Relaxed structures from a DFT study of these cases:
- MoCl5 adsorbed on a full inhibitor layer of trimethoxy(phenyl)silane (bound by SiPh(OMe)3 + H* → SiC8H11O2* + CH4O; 2.1 per nm²) on amorphous SiO2 with 4.1 OH per nm²
- the reaction O-H* + MoCl5 → O-MoCl4* + HCl at a full inhibitor layer of trimethoxy(phenyl)silane (bound by SiPh(OMe)3 + H* → SiC8H11O2* + CH4O; 2.1 per nm²) on amorphous SiO2 with 4.1 OH per nm²
- the reaction O-[C8H11O2Si]* + MoCl5 → O-MoCl4* + [C8H11O2Si]Cl at a full inhibitor layer of trimethoxy(phenyl)silane (bound by SiPh(OMe)3 + H* → SiC8H11O2* + CH4O; 2.1 per nm²) on amorphous SiO2 with 4.1 OH per nm²
- MoCl5 adsorbed on a full inhibitor layer of trimethoxy(phenyl)silane (bound by SiPh(OMe)3 + H* → SiC8H11O2* + CH4O; 2.1 per nm²), less one molecule per cell, on amorphous SiO2 with 4.1 OH per nm²
- the reaction O-H* + MoCl5 → O-MoCl4* + HCl at a full inhibitor layer of trimethoxy(phenyl)silane (bound by SiPh(OMe)3 + H* → SiC8H11O2* + CH4O; 2.1 per nm²), less one molecule per cell, on amorphous SiO2 with 4.1 OH per nm²
- the reaction O-[C8H11O2Si]* + MoCl5 → O-MoCl4* + [C8H11O2Si]Cl at a full inhibitor layer of trimethoxy(phenyl)silane (bound by SiPh(OMe)3 + H* → SiC8H11O2* + CH4O; 2.1 per nm²), less one molecule per cell, on amorphous SiO2 with 4.1 OH per nm²

They can include metastable forms and reference structures, such as a clean host or a free molecule. Learned potentials proposed many of the starting structures, and made any amorphous part.

A slab (C24Cl4H41MoO66Si32, net moment 1 μB), relaxed in r2SCAN+rVV10 with the first 34 atoms held:
168
Lattice="12.0481 0 0 -0.1842 12.0409 0 0 0 32.5" pbc="T T F"
H 6.495 8.504 6
H 1.397 2.37 6.221
H 5.891 4.253 6.189
H 11.44 11.547 6.236
O 0.269 11.591 6.618
O 0.771 2.226 6.933
O 8.161 3.645 7.092
H 10.633 4.226 7.212
Si 6.606 3.958 7.436
Si 6.571 8.685 7.449
Si 0.771 0.764 7.654
O 7.192 10.182 7.744
H 2.94 4.14 7.884
Si 9.444 3.98 8.027
O 5.941 2.668 8.148
O 7.549 7.546 8.092
O 5.076 8.57 8.086
O 2.237 0.405 8.21
O 6.488 5.182 8.481
O 9.145 0.083 8.704
O 11.695 0.874 8.784
O 9.067 5.368 8.81
O 3.884 10.753 8.875
O 9.703 2.679 8.951
Si 7.654 6.183 8.968
Si 7.948 10.878 9.001
Si 3.326 0.06 9.347
Si 10.2 1.178 9.301
Si 4.285 9.267 9.312
O 8.806 9.659 9.647
O 2.968 8.441 9.835
O 6.863 11.426 10.101
O 5.329 9.28 10.562
O 2.308 11.819 10.685
Si 3.018 4.286 9.325
O 3.021 5.883 9.449
O 4.474 1.162 9.662
Si 5.368 2.513 9.669
O 4.387 3.744 9.993
O 1.808 3.557 10.124
O 7.302 6.443 10.528
Si 2.852 7.012 10.56
O 6.538 2.627 10.806
O 10.332 1.099 10.91
Si 9.204 9.469 11.211
O 1.406 6.76 11.252
O 10.695 9.978 11.484
Si 1.318 3.293 11.649
O 11.746 3.269 11.555
O 4.139 7.021 11.565
O 8.994 7.958 11.723
Si 7.096 11.463 11.711
O 9.043 3.158 11.816
Si 10.469 2.357 11.937
Si 4.947 8.405 11.907
Si 7.596 2.439 12.022
Si 7.638 7.101 11.959
Si 2.001 0.265 12.142
O 7.89 0.854 12.117
O 8.192 10.361 12.084
O 1.954 1.898 12.214
O 0.329 11.764 12.373
O 6.391 8.009 12.512
O 1.783 4.554 12.591
Si 1.216 6.084 12.723
O 5.839 11.207 12.697
O 3.933 9.235 12.845
Si 11.392 10.577 12.816
O 7.893 6.029 13.129
O 11.77 5.99 13.342
O 2.751 11.609 13.272
O 10.766 1.839 13.431
O 0.154 9.313 13.416
O 7.089 2.819 13.529
O 1.953 7.192 13.666
O 10.295 11.274 13.803
Si 3.331 10.252 13.955
Si 5.94 11.205 14.347
H 4.864 6.658 14.44
Si 1.124 8.428 14.371
Si 10.305 0.708 14.488
Si 8.316 6.221 14.683
O 9.782 6.89 14.743
O 6.23 0.702 14.801
Si 7.356 1.85 14.808
H 1.354 2.881 14.839
H 3.083 3.294 14.813
H 7.21 9.405 14.823
O 8.792 1.141 14.899
Si 11.296 6.394 14.862
O 2.253 9.465 14.879
O 7.196 10.368 14.898
O 4.544 10.652 14.931
H 5.355 5.111 15.174
O 8.299 4.748 15.339
C 4.724 5.997 15.298
C 2.203 3.203 15.449
H 3.684 5.689 15.359
O 0.163 7.638 15.409
O 7.361 7.288 15.476
H 9.52 9.345 15.507
O 11.214 0.744 15.816
O 11.425 5.157 15.887
O 1.955 4.483 16.043
H 2.388 2.45 16.218
O 7.02 2.619 16.253
H 8.162 4.775 16.299
O 11.167 10.153 16.428
O 5.039 6.694 16.511
C 9.901 9.52 16.511
Si 0.598 4.751 16.902
Si 6.556 7.108 16.903
O 1.104 11.689 16.926
Si 11.519 11.666 16.902
H 10.028 8.557 17.014
H 9.176 10.124 17.064
H 2.756 10.528 17.277
Cl 4.265 0.731 17.531
O 7.463 5.941 17.645
H 1.224 9.711 17.611
Cl 7.39 0.063 17.745
Mo 6.109 1.974 17.697
O 0.125 3.388 17.658
H 4.339 8.857 17.672
C 1.756 10.664 17.682
Cl 4.725 3.834 17.828
H 3.012 6.244 17.983
C 0.866 6.095 18.14
C 6.421 8.518 18.083
H 10.28 1.953 18.22
C 5.173 9.108 18.317
H 1.239 1.807 18.379
C 2.124 6.58 18.509
C 1.026 2.847 18.634
H 10.8 6.2 18.565
C 10.805 11.996 18.576
H 1.974 3.396 18.666
H 1.824 10.959 18.735
C 11.789 6.565 18.833
H 8.464 8.424 18.777
C 7.481 8.855 18.938
C 10.404 1.166 18.956
C 7.44 5.609 19.034
H 8.132 4.781 19.185
H 6.443 5.296 19.344
H 11.396 10.044 19.28
C 4.986 9.979 19.386
H 0.559 2.889 19.619
H 7.759 6.457 19.641
C 2.253 7.494 19.552
H 4.012 10.42 19.557
C 10.96 11 19.552
Cl 6.706 2.338 19.848
H 3.235 7.851 19.836
C 11.914 7.482 19.867
C 7.297 9.725 20.002
C 1.127 7.944 20.231
C 6.043 10.279 20.235
C 10.019 1.387 20.272
H 11.032 7.828 20.395
H 9.584 2.338 20.554
H 8.134 9.985 20.639
C 10.572 11.217 20.868
H 1.232 8.655 21.044
H 5.897 10.959 21.066
C 10.197 0.396 21.231
H 10.709 10.438 21.61
H 9.899 0.574 22.258

A slab (C24H42O66Si32), relaxed in r2SCAN+rVV10 with the first 34 atoms held:
164
Lattice="12.0481 0 0 -0.1842 12.0409 0 0 0 30" pbc="T T F"
H 6.495 8.504 6
H 1.397 2.37 6.221
H 5.891 4.253 6.189
H 11.44 11.547 6.236
O 0.269 11.591 6.618
O 0.771 2.226 6.933
O 8.161 3.645 7.092
H 10.633 4.226 7.212
Si 6.606 3.958 7.436
Si 6.571 8.685 7.449
Si 0.771 0.764 7.654
O 7.192 10.182 7.744
H 2.94 4.14 7.884
Si 9.444 3.98 8.027
O 5.941 2.668 8.148
O 7.549 7.546 8.092
O 5.076 8.57 8.086
O 2.237 0.405 8.21
O 6.488 5.182 8.481
O 9.145 0.083 8.704
O 11.695 0.874 8.784
O 9.067 5.368 8.81
O 3.884 10.753 8.875
O 9.703 2.679 8.951
Si 7.654 6.183 8.968
Si 7.948 10.878 9.001
Si 3.326 0.06 9.346
Si 10.2 1.178 9.301
Si 4.285 9.267 9.312
O 8.806 9.659 9.647
O 2.968 8.441 9.835
O 6.863 11.426 10.101
O 5.329 9.28 10.562
O 2.308 11.819 10.685
Si 3.02 4.295 9.328
O 3.05 5.891 9.444
O 4.474 1.159 9.658
Si 5.366 2.508 9.666
O 4.381 3.735 9.998
O 1.798 3.614 10.151
O 7.313 6.456 10.519
Si 2.864 7.016 10.556
O 6.534 2.605 10.799
O 10.335 1.097 10.905
O 1.407 6.774 11.227
Si 9.182 9.48 11.218
O 11.72 3.26 11.544
O 10.648 10.055 11.484
O 4.137 7.027 11.574
Si 1.284 3.316 11.661
O 9.017 7.968 11.738
Si 7.082 11.492 11.707
O 9.028 3.165 11.798
Si 10.443 2.355 11.936
Si 4.98 8.388 11.919
Si 7.596 2.422 12.015
Si 7.681 7.069 11.96
Si 2.003 0.299 12.132
O 7.96 0.849 12.066
O 8.127 10.331 12.109
O 1.974 1.937 12.21
O 0.306 11.857 12.352
O 6.419 7.948 12.518
O 1.657 4.585 12.635
Si 1.142 6.137 12.696
O 5.825 11.343 12.711
Si 11.397 10.646 12.788
O 3.998 9.256 12.857
O 8.013 5.92 13.029
H 5.626 4.799 13.321
H 3.86 4.923 13.266
O 11.666 6.178 13.257
O 0.242 9.399 13.295
O 2.74 11.617 13.257
O 10.734 1.828 13.426
O 7.037 2.761 13.496
O 1.907 7.199 13.671
C 4.719 4.86 13.924
Si 3.372 10.278 13.944
O 10.32 11.266 13.852
H 7.799 10.139 14.131
Si 1.133 8.502 14.306
Si 5.934 11.317 14.368
Si 10.262 0.722 14.499
H 4.633 3.953 14.532
Si 8.499 5.803 14.572
O 4.736 6.028 14.745
O 9.064 4.307 14.775
Si 11.284 6.535 14.813
O 7.181 10.396 14.826
O 6.185 0.772 14.941
O 8.73 1.079 14.867
Si 7.335 1.915 14.878
O 9.708 6.86 14.879
O 2.278 9.491 14.853
O 4.547 10.725 14.94
O 0.065 7.849 15.335
O 7.302 6.232 15.556
H 9.359 4.098 15.684
O 11.749 5.303 15.744
O 11.144 0.818 15.838
H 2.146 0.499 15.959
H 1.926 3.902 16.005
Si 5.74 6.194 16
O 7.232 2.782 16.224
H 9.374 10.011 16.158
H 6.588 3.509 16.345
H 1.85 10.924 16.706
H 3.887 2.67 16.854
O 5.583 4.828 16.927
H 10.271 8.67 16.89
C 1.909 11.994 16.907
H 3.206 7.26 17.033
C 5.317 7.706 16.952
H 7.333 8.452 17.038
C 10.023 9.724 16.991
O 11.239 10.468 16.985
C 1.986 3.647 17.058
Si 11.508 0.041 17.232
Si 11.537 4.97 17.324
C 3.992 7.945 17.343
C 6.306 8.611 17.348
H 8.577 0.418 17.374
O 10.106 4.175 17.354
H 3 0.158 17.472
C 3.092 2.954 17.533
O 0.975 0.389 17.677
C 0.95 4.022 17.923
H 0.406 7.981 17.852
H 9.481 9.875 17.93
C 3.669 9.055 18.111
C 5.985 9.724 18.115
O 11.29 6.307 18.223
H 8.416 3.503 18.267
C 5.768 4.855 18.344
C 8.976 0.593 18.369
H 2.639 9.236 18.399
H 6.762 10.42 18.409
C 9.339 4 18.549
C 4.667 9.943 18.498
C 10.358 0.553 18.589
H 6.596 5.51 18.627
C 0.241 7.236 18.633
H 5.992 3.839 18.672
H 4.854 5.195 18.834
C 3.174 2.618 18.879
H 1.185 6.73 18.861
H 9.127 4.97 19.005
H 4.413 10.811 19.097
H 7.027 0.903 19.209
H 4.032 2.067 19.247
H 9.875 3.367 19.259
C 1.059 3.685 19.279
C 8.093 0.869 19.406
H -0.116 7.739 19.532
C 2.158 2.984 19.754
C 10.83 0.802 19.884
H 0.276 3.976 19.974
H 11.898 0.781 20.072
C 8.579 1.114 20.685
H 2.224 2.723 20.804
C 9.949 1.083 20.922
H 7.892 1.329 21.496
H 10.331 1.278 21.918

A slab (C24Cl5H42MoO66Si32, net moment 1 μB), relaxed in r2SCAN+rVV10 with the first 34 atoms held:
170
Lattice="12.0481 0 0 -0.1842 12.0409 0 0 0 32.5" pbc="T T F"
H 6.495 8.504 6
H 1.397 2.37 6.221
H 5.891 4.253 6.189
H 11.44 11.547 6.236
O 0.269 11.591 6.618
O 0.771 2.226 6.933
O 8.161 3.645 7.092
H 10.633 4.226 7.212
Si 6.606 3.958 7.436
Si 6.571 8.685 7.449
Si 0.771 0.764 7.654
O 7.192 10.182 7.744
H 2.94 4.14 7.884
Si 9.444 3.98 8.027
O 5.941 2.668 8.148
O 7.549 7.546 8.092
O 5.076 8.57 8.086
O 2.237 0.405 8.21
O 6.488 5.182 8.481
O 9.145 0.083 8.704
O 11.695 0.874 8.784
O 9.067 5.368 8.81
O 3.884 10.753 8.875
O 9.703 2.679 8.951
Si 7.654 6.183 8.968
Si 7.948 10.878 9.001
Si 3.326 0.06 9.347
Si 10.2 1.178 9.301
Si 4.285 9.267 9.312
O 8.806 9.659 9.647
O 2.968 8.441 9.835
O 6.863 11.426 10.101
O 5.329 9.28 10.562
O 2.308 11.819 10.685
Si 3.015 4.291 9.33
O 3.026 5.887 9.46
O 4.474 1.161 9.661
Si 5.367 2.512 9.666
O 4.382 3.739 9.996
O 1.799 3.59 10.146
O 7.305 6.462 10.513
Si 2.851 7.02 10.565
O 6.548 2.622 10.784
O 10.353 1.104 10.906
Si 9.184 9.475 11.216
O 1.403 6.771 11.261
O 10.665 10.021 11.467
O 11.744 3.266 11.584
O 4.132 7.04 11.575
Si 1.312 3.307 11.669
O 9.012 7.964 11.739
Si 7.091 11.499 11.708
O 9.053 3.165 11.809
Si 4.982 8.395 11.923
O 7.967 0.862 12.043
Si 10.467 2.349 11.953
Si 7.61 2.436 11.998
Si 7.674 7.066 11.956
Si 2.006 0.292 12.133
O 8.14 10.34 12.108
O 1.987 1.925 12.217
O 0.311 11.841 12.34
O 6.42 7.948 12.517
O 1.739 4.572 12.626
Si 1.196 6.106 12.733
O 5.847 11.364 12.734
Si 11.413 10.621 12.767
O 4.011 9.268 12.867
O 8.007 5.898 13.003
H 4.262 5.428 13.233
O 0.265 9.383 13.288
O 2.738 11.613 13.26
O 10.762 1.797 13.437
O 11.739 6.055 13.36
O 7.041 2.777 13.479
O 1.936 7.206 13.681
O 10.318 11.232 13.814
Si 3.379 10.286 13.954
H 7.825 10.178 14.223
H 5.277 4.419 14.267
C 4.466 5.154 14.264
Si 1.158 8.501 14.313
Si 5.934 11.343 14.393
Si 10.257 0.676 14.482
Si 8.545 5.756 14.522
O 9.261 4.316 14.71
H 3.577 4.708 14.712
O 8.718 1.047 14.797
Si 7.344 1.912 14.845
Si 11.269 6.556 14.842
O 9.703 6.882 14.789
O 2.29 9.497 14.871
O 7.16 10.413 14.88
O 6.172 0.808 14.965
O 4.821 6.343 14.979
O 4.541 10.757 14.95
O 0.066 7.854 15.325
H 9.036 3.865 15.538
H 9.941 9.3 15.512
O 7.392 6.033 15.578
O 11.075 0.712 15.863
H 2 0.228 15.952
O 11.609 5.409 15.972
Cl 1.656 3.104 16.1
O 7.414 2.849 16.153
Si 5.902 6.248 16.182
H 6.742 3.521 16.409
C 10.038 9.59 16.556
H 9.173 10.202 16.829
O 11.274 10.275 16.759
Cl 2.289 6.18 16.853
H 3.776 8.237 16.895
O 5.749 4.827 17.015
H 2.086 10.859 16.998
C 1.888 11.932 16.992
C 5.861 7.784 17.197
H 10.028 8.688 17.172
Si 11.267 11.857 17.181
Mo 0.562 4.663 17.308
H 8.771 1.172 17.435
C 4.694 8.535 17.384
H 2.899 0.422 17.467
H 7.968 7.703 17.631
O 0.884 0.184 17.716
H 0.273 7.927 17.707
C 7.044 8.247 17.789
Cl 10.998 3.146 17.909
H 4.069 3.968 17.863
C 4.939 4.556 18.157
C 4.702 9.678 18.172
H 3.789 10.244 18.31
C 9.017 0.724 18.39
O 11.357 6.296 18.549
C 10.237 0.063 18.56
Cl 8.528 5.128 18.63
H 4.596 5.481 18.625
C 7.059 9.402 18.56
C 0.043 7.558 18.701
C 5.881 10.11 18.765
H 5.541 3.993 18.874
H 7.989 9.755 18.994
H 11.466 8.274 19.227
H 7.185 1.381 19.285
H 0.961 7.355 19.252
C 8.117 0.85 19.441
Cl 1.54 4.389 19.379
H 5.889 11.007 19.372
Si 10.105 5.971 19.617
C 10.335 11.548 19.814
H 11.278 11.033 19.974
O 9.644 7.446 20.127
H 9.68 3.086 20.495
H 7.628 7.317 20.619
C 8.415 0.298 20.682
C 9.433 11.662 20.866
C 10.641 4.937 21.044
C 8.579 7.624 21.061
C 10.305 3.592 21.222
H 8.529 8.685 21.302
H 7.715 0.396 21.505
H 9.672 11.232 21.833
H 11.718 6.608 21.889
C 11.451 5.562 22.004
H 8.766 7.049 21.973
C 10.779 2.888 22.321
H 10.517 1.844 22.438
C 11.924 4.857 23.101
C 11.59 3.517 23.258
H 0.506 5.352 23.832
H 11.963 2.964 24.112

A slab (C16Cl4H31MoO64Si31, net moment 1 μB), relaxed in r2SCAN+rVV10 with the first 34 atoms held:
147
Lattice="12.0481 0 0 -0.1842 12.0409 0 0 0 32.5" pbc="T T F"
H 6.495 8.504 6
H 1.397 2.37 6.221
H 5.891 4.253 6.189
H 11.44 11.547 6.236
O 0.269 11.591 6.618
O 0.771 2.226 6.933
O 8.161 3.645 7.092
H 10.633 4.226 7.212
Si 6.606 3.958 7.436
Si 6.571 8.685 7.449
Si 0.771 0.764 7.654
O 7.192 10.182 7.744
H 2.94 4.14 7.884
Si 9.444 3.98 8.027
O 5.941 2.668 8.148
O 7.549 7.546 8.092
O 5.076 8.57 8.086
O 2.237 0.405 8.21
O 6.488 5.182 8.481
O 9.145 0.083 8.704
O 11.695 0.874 8.784
O 9.067 5.368 8.81
O 3.884 10.753 8.875
O 9.703 2.679 8.951
Si 7.654 6.183 8.968
Si 7.948 10.878 9.001
Si 3.326 0.06 9.347
Si 10.2 1.178 9.301
Si 4.285 9.267 9.312
O 8.806 9.659 9.647
O 2.968 8.441 9.835
O 6.863 11.426 10.101
O 5.329 9.28 10.562
O 2.308 11.819 10.685
Si 3.013 4.29 9.329
O 3.023 5.888 9.453
O 4.472 1.162 9.66
Si 5.364 2.514 9.664
O 4.379 3.742 9.993
O 1.8 3.589 10.147
O 7.304 6.463 10.513
Si 2.856 7.018 10.561
O 6.537 2.627 10.788
O 10.347 1.105 10.905
Si 9.185 9.479 11.218
O 1.407 6.779 11.255
O 10.665 10.021 11.489
O 11.73 3.275 11.559
O 4.136 7.03 11.572
Si 1.298 3.304 11.664
O 9.008 7.967 11.736
Si 7.089 11.496 11.71
O 9.037 3.173 11.802
Si 10.453 2.361 11.937
Si 4.981 8.392 11.919
O 7.956 0.864 12.037
Si 7.598 2.437 12
Si 7.674 7.067 11.955
Si 2.008 0.283 12.138
O 8.145 10.347 12.108
O 1.964 1.918 12.216
O 0.323 11.809 12.362
O 6.412 7.938 12.521
O 1.711 4.572 12.626
Si 1.181 6.113 12.718
O 5.85 11.351 12.741
Si 11.403 10.611 12.8
O 4.001 9.252 12.865
O 8.017 5.903 13.003
O 11.705 6.098 13.302
O 2.751 11.605 13.259
O 10.751 1.824 13.422
H 4.321 5.498 13.416
O 0.207 9.35 13.351
O 7.03 2.765 13.486
O 1.924 7.185 13.696
O 10.322 11.256 13.839
Si 3.374 10.27 13.957
Si 1.142 8.478 14.347
H 7.91 10.279 14.33
H 5.237 4.373 14.427
C 4.405 5.085 14.42
Si 5.932 11.318 14.4
Si 10.265 0.712 14.482
Si 8.495 5.768 14.543
H 3.488 4.555 14.676
O 8.707 1.021 14.775
Si 7.334 1.881 14.841
O 9.166 4.326 14.799
Si 11.257 6.53 14.809
O 9.694 6.855 14.822
O 2.281 9.483 14.87
O 7.144 10.383 14.904
O 6.156 0.789 14.966
O 4.543 10.722 14.954
O 4.604 6.158 15.345
O 0.095 7.769 15.374
H 8.76 3.816 15.525
O 7.284 6.1 15.521
H 9.987 9.312 15.533
H 2.051 0.564 15.841
O 11.636 5.268 15.82
O 11.092 0.836 15.851
O 7.438 2.813 16.152
Si 5.886 6.173 16.335
H 6.784 3.474 16.491
C 10.135 9.657 16.555
O 11.366 10.38 16.643
Cl 1.873 3.588 16.732
C 2.166 0.139 16.844
H 9.273 10.269 16.841
H 2.239 11.123 16.761
H 3.693 8.003 17.129
Si 11.358 11.941 17.129
O 5.966 4.754 17.193
H 10.187 8.791 17.215
H 2.974 0.67 17.348
H 8.922 1.305 17.441
C 5.812 7.688 17.363
Mo 0.156 4.952 17.503
O 0.981 0.304 17.614
C 4.61 8.374 17.575
H 7.934 7.698 17.754
C 6.989 8.206 17.92
H 4.045 4.566 17.986
C 5.088 4.485 18.293
C 4.585 9.539 18.33
C 9.147 0.808 18.376
Cl 10.515 6.298 18.381
C 10.354 0.117 18.528
H 3.648 10.061 18.488
Cl 11.371 3.224 18.641
H 5.282 3.468 18.632
Cl 1.674 6.243 18.553
C 6.967 9.377 18.666
C 5.762 10.041 18.873
H 5.287 5.184 19.109
H 7.885 9.777 19.083
H 7.306 1.432 19.277
C 8.231 0.885 19.418
H 5.747 10.955 19.454
C 10.428 11.537 19.757
H 11.354 10.989 19.9
C 8.505 0.268 20.632
C 9.514 11.613 20.8
H 7.792 0.323 21.445
H 9.728 11.125 21.744

A molecule (C8ClH11O2Si), relaxed in r2SCAN+rVV10:
23
C8ClH11O2Si
Si -0.659 0.463 -0.862
C 1.49 0.458 0.951
C 2.495 -0.118 1.716
C 2.747 -1.481 1.621
C 1.996 -2.267 0.756
C 0.995 -1.689 -0.015
C 0.724 -0.319 0.072
H 1.302 1.523 1.027
H 3.084 0.498 2.386
H 3.531 -1.93 2.219
H 2.194 -3.329 0.676
H 0.427 -2.308 -0.701
C -2.772 -0.757 0.282
O -2.082 0.434 -0.073
H -3.663 -0.472 0.84
H -3.072 -1.312 -0.611
H -2.149 -1.399 0.912
C -1.174 2.947 -1.737
O -0.288 2.013 -1.127
H -1.395 2.652 -2.767
H -2.108 3.019 -1.176
H -0.68 3.917 -1.743
Cl -0.94 -0.542 -2.648

A slab (C16Cl5H32MoO64Si31, net moment 1 μB), relaxed in r2SCAN+rVV10 with the first 34 atoms held:
149
Lattice="12.0481 0 0 -0.1842 12.0409 0 0 0 27.5" pbc="T T F"
H 6.495 8.504 6
H 1.397 2.37 6.221
H 5.891 4.253 6.189
H 11.44 11.547 6.235
O 0.269 11.591 6.618
O 0.771 2.226 6.933
O 8.161 3.645 7.092
H 10.633 4.226 7.212
Si 6.606 3.958 7.436
Si 6.571 8.685 7.449
Si 0.771 0.764 7.654
O 7.192 10.182 7.743
H 2.94 4.14 7.884
Si 9.444 3.98 8.027
O 5.941 2.668 8.148
O 7.549 7.546 8.092
O 5.076 8.57 8.086
O 2.237 0.405 8.21
O 6.488 5.182 8.481
O 9.145 0.083 8.704
O 11.695 0.874 8.784
O 9.067 5.368 8.81
O 3.884 10.753 8.875
O 9.703 2.679 8.951
Si 7.654 6.183 8.968
Si 7.948 10.878 9
Si 3.326 0.06 9.347
Si 10.2 1.178 9.301
Si 4.285 9.267 9.312
O 8.806 9.659 9.647
O 2.968 8.441 9.835
O 6.863 11.426 10.101
O 5.329 9.28 10.562
O 2.308 11.819 10.685
Si 3.018 4.296 9.327
O 3.062 5.891 9.448
O 4.473 1.158 9.659
Si 5.364 2.508 9.662
O 4.371 3.727 10.001
O 1.787 3.624 10.148
O 7.31 6.455 10.519
Si 2.869 7.018 10.556
O 6.538 2.625 10.782
O 10.338 1.097 10.908
O 1.403 6.777 11.208
Si 9.186 9.475 11.216
O 10.671 10.021 11.463
O 11.713 3.258 11.559
O 4.128 7.037 11.587
Si 1.276 3.319 11.655
O 9.019 7.959 11.729
Si 7.099 11.481 11.716
O 9.031 3.161 11.805
Si 10.44 2.346 11.947
Si 4.982 8.396 11.925
O 7.95 0.859 12.045
Si 7.589 2.428 12.001
Si 7.682 7.072 11.959
Si 1.989 0.3 12.122
O 8.157 10.344 12.093
O 1.966 1.941 12.209
O 0.291 11.86 12.316
O 6.414 7.936 12.519
O 1.638 4.592 12.632
Si 1.125 6.148 12.673
O 5.86 11.332 12.75
Si 11.409 10.629 12.758
O 4.002 9.273 12.863
O 8.018 5.912 13.019
O 11.643 6.218 13.211
H 5.51 4.91 13.276
O 0.273 9.405 13.284
O 2.701 11.616 13.263
O 10.748 1.81 13.445
H 3.747 4.967 13.435
O 7.011 2.779 13.473
O 1.901 7.185 13.666
O 10.345 11.249 13.828
Si 3.351 10.285 13.947
C 4.68 4.91 13.984
Si 1.135 8.492 14.303
Si 5.902 11.344 14.402
Si 10.2 0.671 14.452
Si 8.548 5.683 14.527
H 4.705 3.973 14.551
O 9.204 4.209 14.604
O 8.676 1.036 14.77
Si 7.313 1.923 14.847
Si 11.294 6.519 14.789
O 6.129 0.822 14.936
O 4.755 6.044 14.851
O 9.712 6.762 14.923
O 2.282 9.47 14.864
O 7.129 10.41 14.864
H 1.802 1.907 15.024
O 4.497 10.772 14.95
H 2.013 3.662 15.177
O 0.052 7.842 15.32
H 9.425 3.919 15.51
O 11.854 5.279 15.645
O 7.363 5.925 15.581
C 1.777 2.745 15.72
H 7.142 10.065 15.764
O 11.018 0.748 15.897
H 11.576 1.57 16.069
Si 5.83 6.083 16.063
O 7.348 2.805 16.181
O 0.462 2.815 16.289
H 2.511 2.575 16.509
H 6.659 3.445 16.45
Cl 9.876 9.769 16.537
H 3.437 7.659 16.823
Si 11.838 4.21 16.857
O 5.644 4.734 17.006
C 5.586 7.645 16.997
O 10.292 3.77 17.124
Cl 0.8 11.096 17.143
H 3.563 4.71 17.202
C 4.308 8.168 17.224
H 7.694 7.948 17.352
C 6.692 8.332 17.516
H 0.099 6.97 17.744
C 4.468 4.564 17.799
Mo 10.693 11.53 17.774
Cl 8.789 0.389 17.898
C 4.139 9.351 17.932
H 8.931 4.973 18.121
H 3.145 9.755 18.079
H 4.473 3.551 18.2
C 6.525 9.515 18.227
C 9.489 4.047 18.278
C 0.696 4.957 18.277
H 8.791 3.222 18.396
C 0.649 6.351 18.445
C 5.246 10.028 18.429
H 4.458 5.278 18.624
H 7.391 10.035 18.619
H 5.112 10.958 18.97
Cl 11.626 1.294 19.063
H 1.495 3.127 19.088
H 10.113 4.136 19.168
C 1.437 4.203 19.197
C 1.315 6.966 19.497
H 1.267 8.043 19.608
Cl 10.65 10.226 19.624
C 2.104 4.819 20.248
C 2.044 6.199 20.399
H 2.674 4.219 20.949
H 2.57 6.68 21.216
